Relaxed crystal structures

Cs2KLaF6 (I4/m), relaxed in r2SCAN:
{"group": "I4/m", "cell": {"a": 6.764, "c": 9.861}, "sites": [["La", "2a", 0, 0, 0], ["K", "2b", 0, 0, 0.5], ["Cs", "4d", 0, 0.5, 0.25], ["F", "4e", 0, 0, 0.2359], ["F", "8h", 0.1745, 0.2957, 0]]}

Cs4KF5 (I4/m), relaxed in r2SCAN:
{"group": "I4/m", "cell": {"a": 9.294, "c": 5.906}, "sites": [["K", "2a", 0, 0, 0], ["Cs", "8h", 0.4025, 0.2016, 0], ["F", "2b", 0, 0, 0.5], ["F", "8h", 0.0925, 0.2764, 0]]}

Cs2Rb2KF5 (P42/m), relaxed in r2SCAN:
{"group": "P4_2/m", "cell": {"a": 9.056, "c": 5.755}, "sites": [["K", "2c", 0, 0.5, 0], ["Cs", "4j", 0.3952, 0.7006, 0], ["Rb", "4j", 0.7995, 0.9092, 0], ["F", "2d", 0, 0.5, 0.5], ["F", "4j", 0.0837, 0.7915, 0], ["F", "4j", 0.7254, 0.6076, 0]]}

KClF2 (P4/mmm), relaxed in r2SCAN:
{"group": "P4/mmm", "cell": {"a": 3.55, "c": 6.244}, "sites": [["K", "1a", 0, 0, 0], ["Cl", "1d", 0.5, 0.5, 0.5], ["F", "2h", 0.5, 0.5, 0.1985]]}

Cs2KBiF6 (I4/m), relaxed in r2SCAN:
{"group": "I4/m", "cell": {"a": 6.717, "c": 9.708}, "sites": [["Bi", "2a", 0, 0, 0], ["K", "2b", 0, 0, 0.5], ["Cs", "4d", 0, 0.5, 0.25], ["F", "4e", 0, 0, 0.2336], ["F", "8h", 0.1834, 0.2826, 0]]}

Cs2KPbF5 (I4mm), relaxed in r2SCAN:
{"group": "I4mm", "cell": {"a": 6.86, "c": 8.613}, "sites": [["Cs", "4b", 0, 0.5, 0], ["K", "2a", 0, 0, 0.2422], ["Pb", "2a", 0, 0, 0.7738], ["F", "2a", 0, 0, 0.5259], ["F", "8c", 0.2386, 0.2386, 0.7252]]}

Cs2KSrF5 (I4mm), relaxed in r2SCAN:
{"group": "I4mm", "cell": {"a": 6.827, "c": 10.58}, "sites": [["Cs", "4b", 0, 0.5, 0], ["K", "2a", 0, 0, 0.3252], ["Sr", "2a", 0, 0, 0.7765], ["F", "2a", 0, 0, 0.5605], ["F", "8c", 0.2328, 0.2328, 0.8446]]}

Cs2KTl2F5 (P42/m), relaxed in r2SCAN:
{"group": "P4_2/m", "cell": {"a": 9.007, "c": 5.749}, "sites": [["K", "2c", 0, 0.5, 0], ["Cs", "4j", 0.3923, 0.7045, 0], ["Tl", "4j", 0.8096, 0.9004, 0], ["F", "2d", 0, 0.5, 0.5], ["F", "4j", 0.0765, 0.7828, 0], ["F", "4j", 0.7256, 0.6205, 0]]}

Cs2Rb2KF5 (P42/m), relaxed in PBEsol:
{"group": "P4_2/m", "cell": {"a": 9, "c": 5.722}, "sites": [["K", "2c", 0, 0.5, 0], ["Cs", "4j", 0.3958, 0.701, 0], ["Rb", "4j", 0.8001, 0.9074, 0], ["F", "2d", 0, 0.5, 0.5], ["F", "4j", 0.0857, 0.7929, 0], ["F", "4j", 0.7239, 0.6065, 0]]}
